Relaxed point defects in V8O15 (P-1)

Each is one defect in a periodic cell, named by the atoms that it adds and removes. Nearby atoms may have rearranged, and its site needn't be the most stable one. Unless it was free, the lattice is the bulk crystal's, which may come from another functional.

One O vacancy (O89V48, net moment 62 μB), relaxed in r2SCAN:
137
Lattice="7.6161 -6.6873 0.0041 -1.083 -13.187 0.2304 1.6836 -29.5589 -12.2622" pbc="T T T"
O 7.199 -37 -11.981
O 1.907 -37.117 -11.866
O 4.062 -43.815 -11.781
O 4.673 -37.465 -11.554
O 2.405 -30.838 -11.555
V 6.281 -32.072 -11.519
O 6.799 -44.156 -11.393
V 8.457 -38.686 -11.446
V 3.016 -38.591 -11.354
V 4.168 -41.911 -11.258
V 2.008 -35.278 -11.329
O 4.701 -33.253 -11.328
O 6.854 -39.703 -11.188
V 7.641 -35.369 -11.222
O 1.422 -39.633 -11.079
O 7.398 -33.576 -10.911
O 1.95 -33.401 -10.868
O 4.143 -40.019 -10.75
O 3.565 -35.412 -10.205
O 1.447 -28.728 -10.24
O 5.769 -41.967 -10.146
O 6.304 -35.763 -9.887
V 7.964 -30.224 -9.921
O 4.155 -29.155 -9.948
V 4.695 -36.871 -9.811
O 0.867 -35.666 -9.809
V 3.494 -33.595 -9.772
V 2.623 -30.242 -9.762
V 1.434 -26.797 -9.8
V 5.68 -40.154 -9.718
O 6.322 -31.331 -9.602
O 3.065 -37.887 -9.457
O 0.863 -31.234 -9.543
O 3.614 -31.732 -9.205
O 1.401 -24.99 -9.229
O 5.768 -38.313 -9.103
O 5.149 -33.612 -8.675
O 3.01 -26.987 -8.721
O 7.317 -40.199 -8.588
V 5.271 -31.746 -8.276
O 5.712 -27.414 -8.307
V 3.044 -25.127 -8.34
V 1.863 -21.744 -8.324
V 7.422 -38.335 -8.214
V 6.265 -34.98 -8.174
O 2.438 -33.965 -8.173
O 7.887 -34.015 -8.209
V 4.077 -28.421 -8.209
O 7.894 -29.559 -7.988
O 2.474 -29.553 -7.911
O 4.648 -36.145 -7.842
O 2.912 -23.318 -7.401
O 5.084 -29.964 -7.319
O 7.24 -36.559 -7.236
O 2.365 -18.683 -7.107
O 4.555 -25.299 -7.032
O 6.736 -31.937 -6.94
O 7.401 -25.908 -6.668
V 4.762 -23.362 -6.7
V 3.693 -20.06 -6.688
V 6.936 -30.004 -6.586
V 5.864 -26.691 -6.615
O 1.993 -25.835 -6.604
O 4.163 -32.479 -6.522
V 1.493 -29.935 -6.474
V 0.449 -26.613 -6.501
O 7.25 -21.157 -6.417
O 1.825 -21.102 -6.358
O 4.007 -27.723 -6.26
O 4.203 -21.709 -5.776
O 6.379 -28.335 -5.682
O 0.936 -28.263 -5.595
V 7.771 -22.802 -5.513
V 6.7 -19.506 -5.481
V 1.275 -19.414 -5.463
O 4.062 -16.952 -5.473
O 6.214 -23.581 -5.413
V 2.338 -22.754 -5.446
V 4.547 -29.356 -5.33
V 3.457 -26.05 -5.336
O 0.797 -23.544 -5.338
O 1.478 -17.489 -5.055
O 3.662 -24.121 -4.994
O 5.836 -30.759 -4.906
O 0.945 -12.868 -4.79
O 3.14 -19.48 -4.717
O 5.31 -26.106 -4.63
O 3.571 -13.315 -4.192
O 5.754 -19.929 -4.102
O 0.332 -19.863 -4.037
O 5.735 -15.449 -3.865
V 4.061 -21.004 -3.804
V 3.079 -17.653 -3.78
O 0.286 -15.386 -3.813
V 1.928 -14.4 -3.832
V 0.849 -11.058 -3.845
V 6.298 -27.612 -3.698
V 5.221 -24.289 -3.7
O 2.45 -22.013 -3.749
O 0.816 -9.204 -3.469
O 3.009 -15.811 -3.355
O 5.15 -22.418 -3.3
O 4.689 -17.785 -2.861
O 2.474 -11.168 -2.939
O 6.848 -24.386 -2.748
O 5.187 -11.582 -2.583
O 7.351 -18.188 -2.479
V 2.382 -9.327 -2.41
V 6.719 -22.512 -2.277
O 1.981 -18.1 -2.303
V 4.64 -15.93 -2.3
V 3.578 -12.616 -2.255
V 0.326 -19.192 -2.162
O 7.379 -13.751 -2.23
V 5.741 -19.221 -2.131
O 1.929 -13.652 -2.143
O 4.088 -20.273 -2.042
O 2.549 -7.456 -1.863
O 4.676 -14.089 -1.75
O 6.86 -20.702 -1.699
O 4.073 -9.46 -1.333
O 6.231 -16.003 -1.191
O 0.749 -15.875 -1.149
O 6.754 -9.726 -0.953
O 1.332 -9.691 -0.882
V 4.087 -7.809 -0.87
O 3.49 -16.467 -0.791
V 6.257 -14.2 -0.673
V 5.252 -10.944 -0.675
V 1.739 -17.162 -0.64
V -0.266 -10.734 -0.619
O 1.544 -5.302 -0.579
V 0.803 -13.956 -0.535
O 3.585 -11.96 -0.521
O 5.736 -18.58 -0.399
O 6.335 -12.344 -0.189
O 0.837 -12.207 -0.086
